Relaxed surfaces of GaRu5Al7 (I4mm)

Miller indices refer to the conventional cell with roughly a = 3.1 Å, c = 36.8 Å. A slab's termination, or an adsorbate's site, needn't be the most stable one. Unless it was free, the lattice is the bulk crystal's, which may come from another functional.

A (001) slab (7 Al, 1 Ga and 5 Ru atoms), relaxed in r2SCAN with the first 7 atoms held:
13
Lattice="3.0914 0 0 0 3.0914 0 0 0 31.3246" pbc="T T F"
Ru 1.546 1.546 11.478
Al 0 0 12.714
Al 1.546 1.546 14.296
Ru 0 0 15.658
Al 1.546 1.546 17.004
Al 0 0 18.579
Ru 1.546 1.546 19.825
Al 0 0 7.272
Ru 1.546 1.546 8.435
Al 0 0 9.98
Ga 0 0 21.323
Ru 1.546 1.546 22.869
Al 0 0 24.036

A (001) slab (7 Al, 1 Ga and 5 Ru atoms), relaxed in r2SCAN with the first 7 atoms held:
13
Lattice="3.0914 0 0 0 3.0914 0 0 0 31.325" pbc="T T F"
Al 1.546 1.546 11.493
Ru 0 0 12.739
Ga 1.546 1.546 14.259
Ru 0 0 15.762
Al 1.546 1.546 17.028
Al 0 0 18.611
Ru 1.546 1.546 19.855
Al 0 0 7.27
Ru 1.546 1.546 8.547
Al 0 0 9.941
Al 0 0 21.347
Ru 1.546 1.546 22.895
Al 0 0 24.056
